Relaxed structures from a DFT study of gaseous MoF4Cl2; name: dichlorotetrafluoromolybdenum

They can include metastable forms and fragments. An ion may have rearranged or come apart. Learned potentials proposed many of the starting structures.

The neutral form of MoF4Cl2 (2 Cl, 4 F and 1 Mo atoms, singlet), relaxed in ωB97X-D3(BJ):
7
pbc="F F F"
Mo 0 0 0
F -1.525 0.788 -0.614
F -0.499 -1.571 -0.779
F 0.499 1.57 0.779
F 1.524 -0.788 0.614
Cl 1.07 0.596 -1.891
Cl -1.068 -0.594 1.892

The cation of MoF4Cl2 (2 Cl, 4 F and 1 Mo atoms, charge +1, doublet), relaxed in ωB97X-D3(BJ):
7
pbc="F F F"
Mo 0.149 0.079 -0.255
F -1.499 0.729 -0.521
F -0.489 -1.526 -0.731
F 0.466 1.512 0.772
F 1.394 -0.787 0.7
Cl 1.189 0.629 -2.028
Cl -1.209 -0.636 2.062

The anion of MoF4Cl2 (2 Cl, 4 F and 1 Mo atoms, charge -1, doublet), relaxed in ωB97X-D3(BJ):
7
pbc="F F F"
Mo 0 0 0
F -1.562 0.826 -0.677
F -0.523 -1.59 -0.76
F 0.524 1.591 0.758
F 1.561 -0.827 0.677
Cl 1.15 0.561 -1.97
Cl -1.15 -0.56 1.97
